Relaxed structures: P63/mmc Co(0001) on Pnma BiF3(100)

6 cells of Co(0001) on 1 of BiF3(100), with [1-100] along [001]; the film is strained by +2.3% and −3.4% in the plane and +0.6% along its normal. The learned potential PET-MAD placed the film on the substrate, for up to three pairs of terminations. DFT then relaxed up to 6 Å on each side of the interface, with the rest of the substrate held and the rest of the film rigid, and the same atoms of each slab alone.

The interface (12 Bi, 36 Co and 36 F atoms), relaxed in r2SCAN+rVV10:
84
Lattice="4.3694 0 0 0 7.1461 0 0 0 44.8" pbc="T T F"
F 2.81 0.296 6.702
F 2.797 3.28 6.695
Bi 1.999 5.361 7.172
F 0.525 1.795 7.779
F 4.034 5.355 7.916
Bi 2.782 1.79 8.424
F 1.817 4.113 8.935
F 1.814 6.608 8.936
F 3.973 0.442 10.158
F 3.975 3.135 10.158
Bi 0.252 5.36 10.471
F 1.942 1.787 11.24
F 2.496 5.36 11.381
Bi 4.074 1.787 12.156
F 0.427 4.059 12.383
F 0.427 6.66 12.383
F 2.611 0.486 13.552
F 2.611 3.087 13.552
Bi 1.89 5.36 13.779
F 0.3 1.787 14.566
F 4.069 5.36 14.76
Bi 2.48 1.787 15.546
F 1.758 4.059 15.773
F 1.758 6.66 15.773
F 3.943 0.486 16.942
F 3.943 3.087 16.942
Bi 0.295 5.36 17.169
F 1.885 1.787 17.956
F 2.485 5.36 18.15
Bi 4.074 1.787 18.937
F 0.427 4.059 19.164
F 0.427 6.66 19.164
F 2.611 0.486 20.332
F 2.611 3.087 20.332
Bi 1.89 5.36 20.559
F 0.305 1.783 21.313
F 4.101 5.367 21.526
Bi 2.506 1.784 22.272
F 1.771 4.029 22.52
F 1.789 6.678 22.527
F 4.004 0.489 23.684
F 4.002 3.088 23.68
Bi 0.418 5.361 24.008
F 1.91 1.806 24.787
F 2.536 5.359 24.825
Bi 4.225 1.791 25.614
F 0.446 4.035 25.969
F 0.439 6.693 25.968
Co 0.577 4.132 28.004
Co 0.577 6.595 28.003
Co 2.779 5.363 28.146
Co 2.7 0.622 28.231
Co 2.7 2.959 28.232
Co 0.517 1.79 28.304
Co 1.368 5.364 30.002
Co 1.376 0.577 30.142
Co 1.376 3.004 30.142
Co 3.592 4.171 30.053
Co 3.592 6.556 30.053
Co 3.541 1.79 30.2
Co 0.561 4.178 32.144
Co 2.734 5.364 32.097
Co 0.561 6.549 32.144
Co 2.756 0.589 32.164
Co 0.582 1.791 32.154
Co 2.756 2.992 32.164
Co 1.342 0.6 34.118
Co 3.527 1.79 34.118
Co 1.342 2.982 34.118
Co 3.527 4.173 34.118
Co 1.342 5.364 34.118
Co 3.527 6.555 34.118
Co 2.799 0.6 36.132
Co 0.614 1.79 36.132
Co 2.799 2.982 36.132
Co 0.614 4.173 36.132
Co 2.799 5.364 36.132
Co 0.614 6.555 36.132
Co 1.342 0.6 38.145
Co 3.527 1.79 38.145
Co 1.342 2.982 38.145
Co 3.527 4.173 38.145
Co 1.342 5.364 38.145
Co 3.527 6.555 38.145

The slab of Pnma BiF3(100) alone (12 Bi and 36 F atoms), relaxed in r2SCAN+rVV10:
48
Lattice="4.3694 0 0 0 7.1461 0 0 0 33.6" pbc="T T F"
F 2.81 0.296 7.146
F 2.797 3.28 7.139
Bi 1.999 5.361 7.616
F 0.525 1.795 8.223
F 4.034 5.355 8.36
Bi 2.782 1.79 8.868
F 1.817 4.113 9.379
F 1.814 6.608 9.38
F 3.973 0.442 10.602
F 3.975 3.135 10.602
Bi 0.252 5.36 10.915
F 1.942 1.787 11.684
F 2.496 5.36 11.825
Bi 4.074 1.787 12.6
F 0.427 4.059 12.827
F 0.427 6.66 12.827
F 2.611 0.486 13.996
F 2.611 3.087 13.996
Bi 1.89 5.36 14.223
F 0.3 1.787 15.01
F 4.069 5.36 15.204
Bi 2.48 1.787 15.991
F 1.758 4.059 16.218
F 1.758 6.66 16.218
F 3.943 0.486 17.386
F 3.943 3.087 17.386
Bi 0.295 5.36 17.613
F 1.885 1.787 18.4
F 2.485 5.36 18.594
Bi 4.074 1.787 19.381
F 0.427 4.059 19.608
F 0.427 6.66 19.608
F 2.611 0.486 20.777
F 2.611 3.087 20.777
Bi 1.89 5.36 21.003
F 0.316 1.788 21.78
F 4.127 5.36 21.918
Bi 2.446 1.788 22.68
F 1.786 4.015 23
F 1.786 6.707 23
F 3.989 0.545 24.23
F 3.989 3.032 24.23
Bi 0.608 5.363 24.718
F 1.839 1.79 25.233
F 2.707 5.361 25.363
Bi 4.185 1.79 25.98
F 0.627 3.87 26.43
F 0.63 6.855 26.429

The strained slab of P63/mmc Co(0001) alone (36 Co atoms), relaxed in r2SCAN+rVV10:
36
Lattice="4.3694 0 0 0 7.1461 0 0 0 24" pbc="T T F"
Co 2.801 0.6 7.046
Co 0.617 1.791 7.046
Co 2.801 2.982 7.046
Co 0.617 4.173 7.046
Co 2.801 5.364 7.046
Co 0.617 6.555 7.046
Co 1.4 0.6 8.976
Co 3.585 1.791 8.976
Co 1.4 2.982 8.976
Co 3.585 4.173 8.976
Co 1.4 5.364 8.976
Co 3.585 6.555 8.976
Co 2.774 0.6 11.032
Co 0.59 1.791 11.032
Co 2.774 2.982 11.032
Co 0.59 4.173 11.032
Co 2.774 5.364 11.032
Co 0.59 6.555 11.032
Co 1.365 0.6 13.007
Co 3.549 1.791 13.007
Co 1.365 2.982 13.007
Co 3.549 4.173 13.007
Co 1.365 5.364 13.007
Co 3.549 6.555 13.007
Co 2.821 0.6 15.021
Co 0.636 1.791 15.021
Co 2.821 2.982 15.021
Co 0.636 4.173 15.021
Co 2.821 5.364 15.021
Co 0.636 6.555 15.021
Co 1.365 0.6 17.034
Co 3.549 1.791 17.034
Co 1.365 2.982 17.034
Co 3.549 4.173 17.034
Co 1.365 5.364 17.034
Co 3.549 6.555 17.034

The interface (12 Bi, 36 Co and 36 F atoms), relaxed in r2SCAN+rVV10:
84
Lattice="4.3694 0 0 0 7.1461 0 0 0 46.08" pbc="T T F"
F 2.31 1.78 6.896
Bi 4.094 1.781 8.058
F 0.428 4.011 8.14
F 0.437 6.704 8.136
F 2.664 0.524 9.339
F 2.661 3.041 9.338
Bi 1.617 5.353 9.443
F 0.304 1.781 10.374
F 4.081 5.359 10.512
Bi 2.443 1.782 11.339
F 1.73 4.055 11.512
F 1.735 6.655 11.513
F 3.943 0.486 12.722
F 3.943 3.087 12.722
Bi 0.295 5.36 12.949
F 1.885 1.787 13.736
F 2.485 5.36 13.93
Bi 4.074 1.787 14.717
F 0.427 4.059 14.944
F 0.427 6.66 14.944
F 2.611 0.486 16.113
F 2.611 3.087 16.113
Bi 1.89 5.36 16.339
F 0.3 1.787 17.126
F 4.069 5.36 17.32
Bi 2.48 1.787 18.107
F 1.758 4.059 18.334
F 1.758 6.66 18.334
F 3.943 0.486 19.503
F 3.943 3.087 19.503
Bi 0.295 5.36 19.73
F 1.885 1.787 20.516
F 2.485 5.36 20.711
Bi 4.074 1.787 21.497
F 0.442 4.031 21.703
F 0.439 6.692 21.702
F 2.64 0.518 22.94
F 2.623 3.033 22.947
Bi 1.85 5.359 23.137
F 4.018 5.355 23.932
F 0.281 1.781 24.035
Bi 2.595 1.784 24.927
F 1.714 4.01 25.065
F 1.704 6.708 25.063
Bi 0.071 5.355 26.467
F 3.843 0.486 26.56
F 3.858 3.075 26.551
F 2.239 5.342 27.185
Co 4.164 0.555 28.769
Co 4.164 2.977 28.765
Co 1.991 1.763 29.012
Co 1.984 4.147 29.009
Co 1.986 6.525 29.008
Co 4.192 5.336 29.151
Co 0.585 1.767 30.84
Co 2.834 0.568 30.881
Co 2.836 2.964 30.88
Co 0.628 4.11 30.955
Co 2.763 5.339 30.977
Co 0.629 6.569 30.951
Co 1.967 1.767 32.904
Co 4.179 5.34 32.949
Co 4.164 0.579 32.97
Co 4.164 2.954 32.972
Co 1.991 4.138 32.973
Co 1.99 6.542 32.975
Co 2.76 0.576 34.933
Co 0.576 1.767 34.933
Co 2.76 2.958 34.933
Co 0.576 4.149 34.933
Co 2.76 5.34 34.933
Co 0.576 6.531 34.933
Co 4.217 0.576 36.947
Co 2.032 1.767 36.947
Co 4.217 2.958 36.947
Co 2.032 4.149 36.947
Co 4.217 5.34 36.947
Co 2.032 6.531 36.947
Co 2.76 0.576 38.96
Co 0.576 1.767 38.96
Co 2.76 2.958 38.96
Co 0.576 4.149 38.96
Co 2.76 5.34 38.96
Co 0.576 6.531 38.96

The slab of Pnma BiF3(100) alone (12 Bi and 36 F atoms), relaxed in r2SCAN+rVV10:
48
Lattice="4.3694 0 0 0 7.1461 0 0 0 34.56" pbc="T T F"
F 2.31 1.78 6.96
Bi 4.094 1.781 8.122
F 0.428 4.011 8.204
F 0.437 6.704 8.2
F 2.664 0.524 9.403
F 2.661 3.041 9.402
Bi 1.617 5.353 9.507
F 0.304 1.781 10.438
F 4.081 5.359 10.575
Bi 2.443 1.782 11.403
F 1.73 4.055 11.575
F 1.735 6.655 11.577
F 3.943 0.486 12.786
F 3.943 3.087 12.786
Bi 0.295 5.36 13.013
F 1.885 1.787 13.8
F 2.485 5.36 13.994
Bi 4.074 1.787 14.781
F 0.427 4.059 15.008
F 0.427 6.66 15.008
F 2.611 0.486 16.176
F 2.611 3.087 16.176
Bi 1.89 5.36 16.403
F 0.3 1.787 17.19
F 4.069 5.36 17.384
Bi 2.48 1.787 18.171
F 1.758 4.059 18.398
F 1.758 6.66 18.398
F 3.943 0.486 19.567
F 3.943 3.087 19.567
Bi 0.295 5.36 19.794
F 1.885 1.787 20.58
F 2.485 5.36 20.775
Bi 4.074 1.787 21.561
F 0.437 4.055 21.778
F 0.438 6.666 21.777
F 2.651 0.485 22.999
F 2.649 3.09 22.999
Bi 1.91 5.36 23.165
F 0.294 1.788 23.991
F 4.058 5.36 24.138
Bi 2.757 1.79 25.045
F 1.692 4.104 25.156
F 1.692 6.619 25.155
F 3.933 0.44 26.341
F 3.93 3.14 26.341
Bi 0.28 5.364 26.439
F 2.088 5.365 27.554
